Relaxed crystal structures

CsLuCdSe3 (Cmcm), relaxed in HSEsol:
{"group": "Cmcm", "cell": {"a": 4.177, "b": 15.899, "c": 10.901}, "sites": [["Cs", "4c", 0, 0.2559, 0.25], ["Lu", "4a", 0, 0, 0], ["Cd", "4c", 0, 0.5412, 0.25], ["Se", "4c", 0, 0.9402, 0.25], ["Se", "8f", 0, 0.3826, 0.5421]]}

CsCuHfSe3 (Cmcm), relaxed in HSEsol:
{"group": "Cmcm", "cell": {"a": 3.864, "b": 15.845, "c": 10.101}, "sites": [["Cs", "4c", 0, 0.2543, 0.25], ["Hf", "4a", 0, 0, 0], ["Cu", "4c", 0, 0.5337, 0.25], ["Se", "4c", 0, 0.9413, 0.25], ["Se", "8f", 0, 0.3869, 0.5484]]}

CsHgScSe3 (Cmcm), relaxed in HSEsol:
{"group": "Cmcm", "cell": {"a": 4.065, "b": 15.937, "c": 10.655}, "sites": [["Cs", "4c", 0, 0.2545, 0.25], ["Sc", "4a", 0, 0, 0], ["Hg", "4c", 0, 0.5481, 0.25], ["Se", "4c", 0, 0.9404, 0.25], ["Se", "8f", 0, 0.3856, 0.532]]}

CsAuHfS3 (Cmcm), relaxed in HSEsol:
{"group": "Cmcm", "cell": {"a": 3.794, "b": 15.521, "c": 9.915}, "sites": [["Cs", "4c", 0, 0.2568, 0.25], ["Hf", "4a", 0, 0, 0], ["Au", "4c", 0, 0.5529, 0.25], ["S", "4c", 0, 0.9433, 0.25], ["S", "8f", 0, 0.3883, 0.5283]]}

CsHgScTeSe2 (Cmcm), relaxed in HSEsol:
{"group": "Cmcm", "cell": {"a": 4.122, "b": 16.593, "c": 11.043}, "sites": [["Cs", "4c", 0, 0.2337, 0.25], ["Sc", "4a", 0, 0, 0], ["Hg", "4c", 0, 0.5373, 0.25], ["Te", "4c", 0, 0.9238, 0.25], ["Se", "8f", 0, 0.393, 0.5419]]}

CsLuHgTe3 (Cmcm), relaxed in HSEsol:
{"group": "Cmcm", "cell": {"a": 4.41, "b": 16.803, "c": 11.563}, "sites": [["Cs", "4c", 0, 0.2481, 0.25], ["Lu", "4a", 0, 0, 0], ["Hg", "4c", 0, 0.5428, 0.25], ["Te", "4c", 0, 0.9353, 0.25], ["Te", "8f", 0, 0.3783, 0.5411]]}

CsBiHgS3 (Cmcm), relaxed in HSEsol:
{"group": "Cmcm", "cell": {"a": 4.166, "b": 15.301, "c": 10.838}, "sites": [["Cs", "4c", 0, 0.2651, 0.25], ["Bi", "4a", 0, 0, 0], ["Hg", "4c", 0, 0.5533, 0.25], ["S", "4c", 0, 0.9462, 0.25], ["S", "8f", 0, 0.3788, 0.5437]]}

CsPtBS3 (Cmcm), relaxed in HSEsol:
{"group": "Cmcm", "cell": {"a": 7.04, "b": 9.349, "c": 9.408}, "sites": [["Cs", "4c", 0, 0.415, 0.25], ["Pt", "4a", 0, 0, 0], ["B", "4c", 0, 0.8254, 0.25], ["S", "4c", 0, 0.02, 0.25], ["S", "8f", 0, 0.7605, 0.0729]]}

CsHgBSe3 (Cmcm), relaxed in HSEsol:
{"group": "Cmcm", "cell": {"a": 6.912, "b": 9.765, "c": 12.187}, "sites": [["Cs", "4c", 0, 0.4424, 0.25], ["Hg", "4a", 0, 0, 0], ["B", "4c", 0, 0.8935, 0.25], ["Se", "4c", 0, 0.0886, 0.25], ["Se", "8f", 0, 0.7894, 0.113]]}

CsLiZrS3 (Cmcm), relaxed in HSEsol:
{"group": "Cmcm", "cell": {"a": 3.797, "b": 14.997, "c": 9.967}, "sites": [["Cs", "4c", 0, 0.2627, 0.25], ["Zr", "4a", 0, 0, 0], ["Li", "4c", 0, 0.5419, 0.25], ["S", "4c", 0, 0.9542, 0.25], ["S", "8f", 0, 0.3881, 0.543]]}

CsHgScSeS2 (Cmcm), relaxed in HSEsol:
{"group": "Cmcm", "cell": {"a": 3.949, "b": 15.763, "c": 10.474}, "sites": [["Cs", "4c", 0, 0.2547, 0.25], ["Sc", "4a", 0, 0, 0], ["Hg", "4c", 0, 0.5522, 0.25], ["Se", "4c", 0, 0.9383, 0.25], ["S", "8f", 0, 0.3913, 0.5341]]}

CsHgScSe3 (P21/m), relaxed in HSEsol:
{"group": "P2_1/m", "cell": {"a": 9.14, "b": 4.079, "c": 10.877, "beta": 118.82}, "sites": [["Cs", "2e", 0.4737, 0.25, 0.7477], ["Sc", "2e", 0.0345, 0.25, 0.8698], ["Hg", "2e", 0.0354, 0.75, 0.6164], ["Se", "2e", 0.1669, 0.25, 0.1435], ["Se", "2e", 0.245, 0.75, 0.8781], ["Se", "2e", 0.1753, 0.75, 0.4371]]}

CsHgScSe3 (P3m1), relaxed in HSEsol:
{"group": "P3m1", "cell": {"a": 4.1, "c": 11.743}, "sites": [["Cs", "1a", 0, 0, 0], ["Se", "1b", "1/3", "2/3", 0.2284], ["Sc", "1a", 0, 0, 0.35], ["Se", "1c", "2/3", "1/3", 0.4652], ["Hg", "1c", "2/3", "1/3", 0.686], ["Se", "1b", "1/3", "2/3", 0.7833]]}
